Relaxed structures: Fm-3m LaN(100) on F-43m SiC(100)

5 cells of LaN(100) on 8 of SiC(100), with [031] along [001]; the film is strained by +4.0% and +4.0% in the plane and −2.1% along its normal. The learned potential PET-MAD placed the film on the substrate, for up to three pairs of terminations. DFT then relaxed up to 6 Å on each side of the interface, with the rest of the substrate held and the rest of the film rigid, and the same atoms of each slab alone.

The interface (72 C, 45 La, 45 N and 72 Si atoms), relaxed in r2SCAN+rVV10:
234
Lattice="6.1523 6.1523 0 -6.1523 6.1523 0 0 0 56" pbc="T T F"
Si 1.528 1.548 7.063
Si -1.548 4.625 7.063
Si 4.604 4.625 7.063
Si 1.528 7.701 7.063
C 1.538 2.413 8.706
C -1.538 3.746 8.703
C -1.538 5.489 8.706
C 4.614 5.489 8.706
C -4.614 6.822 8.703
C 1.538 6.822 8.703
C 1.538 8.565 8.706
C -1.538 9.898 8.703
Si 0 0.004 9.643
Si -3.076 3.081 9.643
Si -0.002 3.078 9.643
Si 3.076 3.081 9.643
Si -3.078 6.155 9.643
Si 0 6.157 9.643
Si 3.075 6.155 9.643
Si -0.002 9.231 9.643
C -0.082 1.541 10.749
C -3.158 4.617 10.749
C 0.082 4.617 10.747
C 2.994 4.617 10.749
C -2.994 7.693 10.747
C -0.082 7.693 10.749
C 3.158 7.693 10.747
C 0.082 10.769 10.747
Si 1.538 1.54 11.809
Si -1.539 4.617 11.809
Si 4.614 4.617 11.809
Si 1.538 7.693 11.809
Si -1.538 1.54 11.88
Si -4.615 4.616 11.88
Si 1.538 4.616 11.88
Si -1.538 7.692 11.88
C -1.538 3.093 12.929
C 1.538 3.063 12.93
C -1.539 6.139 12.93
C 4.614 6.139 12.93
C -4.615 6.169 12.929
C 1.538 6.169 12.929
C -1.538 9.245 12.929
C 1.538 9.216 12.93
Si 0 0 14.015
Si -3.076 3.076 14.015
Si 0 3.076 14.015
Si 3.076 3.076 14.015
Si -3.076 6.152 14.015
Si 0 6.152 14.015
Si 3.076 6.152 14.015
Si 0 9.229 14.015
C 0 1.538 15.103
C -3.076 4.614 15.103
C 0 4.614 15.103
C 3.076 4.614 15.103
C -3.076 7.69 15.103
C 0 7.69 15.103
C 3.076 7.69 15.103
C 0 10.767 15.103
Si -1.538 1.538 16.19
Si 1.538 1.538 16.19
Si -4.614 4.614 16.19
Si -1.538 4.614 16.19
Si 1.538 4.614 16.19
Si 4.614 4.614 16.19
Si -1.538 7.69 16.19
Si 1.538 7.69 16.19
C -1.538 3.076 17.278
C 1.538 3.076 17.278
C -4.614 6.152 17.278
C -1.538 6.152 17.278
C 1.538 6.152 17.278
C 4.614 6.152 17.278
C -1.538 9.229 17.278
C 1.538 9.229 17.278
Si 0 0 18.365
Si -3.076 3.076 18.365
Si 0 3.076 18.365
Si 3.076 3.076 18.365
Si -3.076 6.152 18.365
Si 0 6.152 18.365
Si 3.076 6.152 18.365
Si 0 9.229 18.365
C 0 1.538 19.453
C -3.076 4.614 19.453
C 0 4.614 19.453
C 3.076 4.614 19.453
C -3.076 7.69 19.453
C 0 7.69 19.453
C 3.076 7.69 19.453
C 0 10.767 19.453
Si -1.538 1.538 20.541
Si 1.538 1.538 20.541
Si -4.614 4.614 20.541
Si -1.538 4.614 20.541
Si 1.538 4.614 20.541
Si 4.614 4.614 20.541
Si -1.538 7.69 20.541
Si 1.538 7.69 20.541
C -1.555 3.049 21.639
C 1.526 3.05 21.612
C -1.548 6.15 21.613
C 1.548 6.154 21.614
C -1.525 9.256 21.611
C 1.555 9.257 21.639
C -4.614 6.133 21.658
C 4.615 6.171 21.658
Si -0.013 2.993 22.71
Si -3.063 6.118 22.734
Si 0 6.15 22.654
Si 3.063 6.184 22.735
Si -3.075 9.227 22.651
Si 0.013 9.312 22.711
Si 0 0 22.781
Si -3.076 3.076 22.772
C -0.043 4.553 23.665
C 3.022 4.597 23.734
C -3.019 7.704 23.73
C 0.046 7.749 23.661
C 0.017 1.486 23.937
C -3.017 4.595 23.906
C 3.019 7.71 23.904
C -0.016 10.82 23.94
Si 1.419 4.646 24.711
Si -1.417 7.648 24.702
Si 4.438 4.574 24.949
Si -4.435 7.74 24.947
Si -1.399 4.468 24.955
Si 1.4 7.833 24.951
Si -4.504 4.724 25.077
Si 4.508 7.583 25.071
C -0.853 6.079 25.847
C 0.846 6.22 25.841
C 1.694 3.427 26.041
C -1.312 2.93 26.117
C 4.039 5.979 26.105
C -4.039 6.336 26.104
C -1.695 8.831 26.068
C 1.308 9.368 26.107
Si 2.296 5.548 26.835
Si -2.292 6.814 26.834
Si 0.318 2.644 26.856
Si -0.318 9.648 26.854
N 0.461 2.196 28.491
La 3.076 3.099 28.54
La -4.392 5.269 28.514
N 2.19 5.561 28.534
N -2.189 6.786 28.537
La 4.375 7.103 28.498
N -0.461 10.129 28.483
La -0.956 4.48 28.66
La 0.953 7.882 28.697
N -3.071 3.147 28.921
N 3.083 3.157 31.019
N -0.65 4.511 31.032
N 0.643 7.991 31.042
La 0.629 1.8 31.125
N -4.416 5.678 31.063
N 4.414 6.762 31.055
La -0.628 10.5 31.127
La 1.881 5.499 31.161
La -1.88 6.817 31.171
La -3.063 3.073 31.262
N 0.615 1.863 33.682
N -3.077 3.093 33.682
La 3.076 3.093 33.682
La -0.616 4.323 33.682
La -4.307 5.554 33.682
N 1.845 5.554 33.682
N -1.846 6.784 33.682
La 4.306 6.784 33.682
La 0.615 8.015 33.682
N -0.616 10.476 33.682
La 0.615 1.863 36.272
La -3.077 3.093 36.272
N 3.076 3.093 36.272
N -0.616 4.323 36.272
N -4.307 5.554 36.272
La 1.845 5.554 36.272
La -1.846 6.784 36.272
N 4.306 6.784 36.272
N 0.615 8.015 36.272
La -0.616 10.476 36.272
N 0.615 1.863 38.862
N -3.077 3.093 38.862
La 3.076 3.093 38.862
La -0.616 4.323 38.862
La -4.307 5.554 38.862
N 1.845 5.554 38.862
N -1.846 6.784 38.862
La 4.306 6.784 38.862
La 0.615 8.015 38.862
N -0.616 10.476 38.862
La 0.615 1.863 41.452
La -3.077 3.093 41.452
N 3.076 3.093 41.452
N -0.616 4.323 41.452
N -4.307 5.554 41.452
La 1.845 5.554 41.452
La -1.846 6.784 41.452
N 4.306 6.784 41.452
N 0.615 8.015 41.452
La -0.616 10.476 41.452
N 0.615 1.863 44.043
N -3.077 3.093 44.043
La 3.076 3.093 44.043
La -0.616 4.323 44.043
La -4.307 5.554 44.043
N 1.845 5.554 44.043
N -1.846 6.784 44.043
La 4.306 6.784 44.043
La 0.615 8.015 44.043
N -0.616 10.476 44.043
La 0.633 1.904 46.569
La -3.058 3.134 46.569
N 3.064 3.095 46.619
N -0.627 4.326 46.619
N -4.319 5.556 46.619
La 1.863 5.595 46.569
La -1.828 6.826 46.569
N 4.295 6.787 46.619
N 0.603 8.017 46.619
La -0.598 10.517 46.569
N 0.508 1.533 48.949
N 1.738 5.224 48.949
N -1.953 6.455 48.949
N 2.969 8.916 48.949
N -0.723 10.146 48.949
La 3.109 3.203 49.038
La -0.582 4.434 49.038
La -4.274 5.664 49.038
La 4.34 6.894 49.038
La 0.648 8.125 49.038

The strained slab of Fm-3m LaN(100) alone (45 La and 45 N atoms), relaxed in r2SCAN+rVV10:
90
Lattice="6.1523 6.1523 0 -6.1523 6.1523 0 0 0 33.6" pbc="T T F"
La -0.506 4.283 6.56
La -4.198 5.514 6.56
La 4.415 6.745 6.56
La 0.724 7.975 6.56
La -2.967 9.205 6.56
N 0.274 1.976 6.687
N 1.504 5.667 6.687
N -2.187 6.898 6.687
N 2.735 9.358 6.687
N -0.957 10.589 6.687
La 0.698 1.83 9.036
La -2.994 3.061 9.036
N 3.035 3.106 8.984
N -0.656 4.337 8.984
La 1.928 5.521 9.036
N -4.348 5.566 8.984
La -1.763 6.752 9.036
N 4.265 6.797 8.984
N 0.574 8.028 8.984
La -0.533 10.443 9.036
N 0.624 1.855 11.62
N -3.067 3.085 11.62
La 3.085 3.085 11.62
La -0.606 4.316 11.62
La -4.298 5.546 11.62
N 1.855 5.546 11.62
N -1.837 6.777 11.62
La 4.316 6.777 11.62
La 0.624 8.007 11.62
N -0.606 10.468 11.62
La 0.624 1.855 14.21
La -3.067 3.085 14.21
N 3.085 3.085 14.21
N -0.606 4.316 14.21
N -4.298 5.546 14.21
La 1.855 5.546 14.21
La -1.837 6.777 14.21
N 4.316 6.777 14.21
N 0.624 8.007 14.21
La -0.606 10.468 14.21
N 0.624 1.855 16.8
N -3.067 3.085 16.8
La 3.085 3.085 16.8
La -0.606 4.316 16.8
La -4.298 5.546 16.8
N 1.855 5.546 16.8
N -1.837 6.777 16.8
La 4.316 6.777 16.8
La 0.624 8.007 16.8
N -0.606 10.468 16.8
La 0.624 1.855 19.39
La -3.067 3.085 19.39
N 3.085 3.085 19.39
N -0.606 4.316 19.39
N -4.298 5.546 19.39
La 1.855 5.546 19.39
La -1.837 6.777 19.39
N 4.316 6.777 19.39
N 0.624 8.007 19.39
La -0.606 10.468 19.39
N 0.624 1.855 21.98
N -3.067 3.085 21.98
La 3.085 3.085 21.98
La -0.606 4.316 21.98
La -4.298 5.546 21.98
N 1.855 5.546 21.98
N -1.837 6.777 21.98
La 4.316 6.777 21.98
La 0.624 8.007 21.98
N -0.606 10.468 21.98
La 0.642 1.896 24.507
La -3.049 3.127 24.507
La 1.873 5.588 24.507
La -1.819 6.818 24.507
La -0.588 10.509 24.507
N 3.074 3.087 24.557
N -0.618 4.318 24.557
N -4.309 5.548 24.557
N 4.304 6.779 24.557
N 0.613 8.009 24.557
N 0.517 1.525 26.887
N 1.747 5.217 26.887
N -1.944 6.447 26.887
N 2.978 8.908 26.887
N -0.714 10.138 26.887
La 3.119 3.195 26.975
La -0.573 4.426 26.975
La -4.264 5.656 26.975
La 4.349 6.887 26.975
La 0.658 8.117 26.975

The interface (72 C, 45 La, 45 N and 72 Si atoms), relaxed in r2SCAN+rVV10:
234
Lattice="6.1523 6.1523 0 -6.1523 6.1523 0 0 0 56" pbc="T T F"
C -1.54 3.111 7.021
C -4.616 6.187 7.021
C 1.537 6.187 7.021
C -1.539 9.264 7.021
Si -2.813 3.08 8.18
Si -0.267 3.081 8.178
Si -5.89 6.156 8.18
Si -3.343 6.157 8.178
Si 0.263 6.156 8.18
Si 2.809 6.157 8.178
Si -2.814 9.232 8.18
Si -0.267 9.233 8.178
C -0.004 1.541 9.229
C -3.08 4.617 9.229
C 0.003 4.617 9.229
C 3.072 4.617 9.229
C -3.073 7.693 9.229
C -0.004 7.693 9.229
C 3.079 7.693 9.229
C 0.003 10.769 9.229
Si 1.538 1.551 10.328
Si -1.538 4.627 10.328
Si 1.539 4.606 10.33
Si 4.615 4.627 10.328
Si -1.538 7.682 10.33
Si 1.539 7.704 10.328
Si 4.615 7.682 10.33
Si 1.539 10.758 10.33
C -1.54 3.078 11.402
C 1.538 3.078 11.408
C -4.616 6.154 11.402
C -1.538 6.154 11.408
C 1.537 6.154 11.402
C 4.614 6.154 11.408
C -1.54 9.23 11.402
C 1.538 9.23 11.408
Si 0 0 12.499
Si -3.076 3.077 12.499
Si -0.002 3.076 12.498
Si 3.076 3.077 12.499
Si -3.078 6.153 12.498
Si 0 6.153 12.499
Si 3.074 6.153 12.498
Si -0.002 9.229 12.498
C 0 1.538 13.578
C -3.076 4.614 13.578
C 0 4.614 13.578
C 3.076 4.614 13.578
C -3.076 7.69 13.578
C 0 7.69 13.578
C 3.076 7.69 13.578
C 0 10.767 13.578
Si -1.538 1.538 14.665
Si 1.538 1.538 14.665
Si -4.614 4.614 14.665
Si -1.538 4.614 14.665
Si 1.538 4.614 14.665
Si 4.614 4.614 14.665
Si -1.538 7.69 14.665
Si 1.538 7.69 14.665
C -1.538 3.076 15.753
C 1.538 3.076 15.753
C -4.614 6.152 15.753
C -1.538 6.152 15.753
C 1.538 6.152 15.753
C 4.614 6.152 15.753
C -1.538 9.229 15.753
C 1.538 9.229 15.753
Si 0 0 16.84
Si -3.076 3.076 16.84
Si 0 3.076 16.84
Si 3.076 3.076 16.84
Si -3.076 6.152 16.84
Si 0 6.152 16.84
Si 3.076 6.152 16.84
Si 0 9.229 16.84
C 0 1.538 17.928
C -3.076 4.614 17.928
C 0 4.614 17.928
C 3.076 4.614 17.928
C -3.076 7.69 17.928
C 0 7.69 17.928
C 3.076 7.69 17.928
C 0 10.767 17.928
Si -1.538 1.538 19.016
Si 1.538 1.538 19.016
Si -4.614 4.614 19.016
Si -1.538 4.614 19.016
Si 1.538 4.614 19.016
Si 4.614 4.614 19.016
Si -1.538 7.69 19.016
Si 1.538 7.69 19.016
C -1.538 3.076 20.103
C 1.538 3.076 20.103
C -4.614 6.152 20.103
C -1.538 6.152 20.103
C 1.538 6.152 20.103
C 4.614 6.152 20.103
C -1.538 9.229 20.103
C 1.538 9.229 20.103
Si -3.071 3.075 21.193
Si 0.002 3.079 21.197
Si 3.071 3.079 21.195
Si -3.078 6.154 21.192
Si 0.002 6.153 21.189
Si 3.079 6.161 21.191
Si 6.15 6.152 21.194
Si -0.004 9.237 21.191
C -0.003 1.537 22.283
C -3.07 4.613 22.273
C 0.015 4.618 22.288
C 3.074 4.628 22.273
C -3.099 7.692 22.282
C 0.001 7.694 22.262
C 3.098 7.692 22.29
C -0.016 10.775 22.287
Si -1.543 7.694 23.338
Si 1.538 7.717 23.345
Si -1.505 1.532 23.402
Si 1.509 1.529 23.39
Si -4.613 4.621 23.355
Si -1.533 4.618 23.362
Si 1.566 4.645 23.378
Si 4.583 4.626 23.385
C -1.541 6.16 24.415
C -1.555 9.228 24.414
C 1.555 9.239 24.418
C -1.502 3.07 24.484
C 1.553 3.098 24.468
C -4.64 6.143 24.46
C 1.536 6.192 24.462
C 4.6 6.151 24.528
Si -3.074 3.157 25.542
Si 0.042 3.364 25.532
Si -3.072 6.098 25.516
Si -0.027 6.33 25.514
Si -3.06 9.016 25.53
Si -0.003 9.233 25.503
Si 3.042 6.471 25.558
Si 0.008 11.976 25.619
C -0.088 7.766 26.632
C -3.044 4.616 26.653
C 0.375 2.026 26.993
C 2.886 5.065 26.965
N 0.714 2.086 28.179
N 2.737 5.095 28.188
La -0.939 4.553 28.284
La -2.027 8.821 28.329
La -4.253 5.729 28.536
La 1.429 8.323 28.563
La 4.673 6.817 28.737
N 0.017 10.085 28.939
N -2.333 2.753 28.986
N -2.077 6.507 29.012
N 4.832 6.705 31.101
La 2.145 5.441 31.222
N 1.181 7.726 31.203
La 1.123 1.869 31.27
La -2.661 3.138 31.284
N -0.143 4.382 31.318
N -4.139 5.538 31.326
La -1.374 6.805 31.257
N -2.777 9.125 31.321
La -0.208 10.544 31.27
N 1.037 1.82 33.785
N -2.654 3.05 33.785
La -0.193 4.281 33.785
La -3.885 5.511 33.785
N 2.268 5.511 33.785
N -1.424 6.742 33.785
La 4.729 6.742 33.785
La 1.037 7.972 33.785
La -2.654 9.203 33.785
N -0.193 10.433 33.785
La 1.037 1.82 36.376
La -2.654 3.05 36.376
N -0.193 4.281 36.376
N -3.885 5.511 36.376
La 2.268 5.511 36.376
La -1.424 6.742 36.376
N 4.729 6.742 36.376
N 1.037 7.972 36.376
N -2.654 9.203 36.376
La -0.193 10.433 36.376
N 1.037 1.82 38.966
N -2.654 3.05 38.966
La -0.193 4.281 38.966
La -3.885 5.511 38.966
N 2.268 5.511 38.966
N -1.424 6.742 38.966
La 4.729 6.742 38.966
La 1.037 7.972 38.966
La -2.654 9.203 38.966
N -0.193 10.433 38.966
La 1.037 1.82 41.556
La -2.654 3.05 41.556
N -0.193 4.281 41.556
N -3.885 5.511 41.556
La 2.268 5.511 41.556
La -1.424 6.742 41.556
N 4.729 6.742 41.556
N 1.037 7.972 41.556
N -2.654 9.203 41.556
La -0.193 10.433 41.556
N 1.037 1.82 44.146
N -2.654 3.05 44.146
La -0.193 4.281 44.146
La -3.885 5.511 44.146
N 2.268 5.511 44.146
N -1.424 6.742 44.146
La 4.729 6.742 44.146
La 1.037 7.972 44.146
La -2.654 9.203 44.146
N -0.193 10.433 44.146
La 1.055 1.861 46.672
La -2.636 3.092 46.672
N -0.205 4.283 46.723
N -3.896 5.513 46.723
La 2.286 5.553 46.672
N 4.717 6.744 46.723
La -1.405 6.783 46.672
N 1.026 7.974 46.723
N -2.666 9.205 46.723
La -0.175 10.474 46.672
N 0.93 1.49 49.052
La -0.16 4.391 49.141
N 2.161 5.182 49.052
La -3.851 5.621 49.141
N -1.531 6.412 49.052
La 4.762 6.852 49.141
La 1.071 8.082 49.141
N 3.391 8.873 49.052
La -2.62 9.313 49.141
N -0.3 10.104 49.052
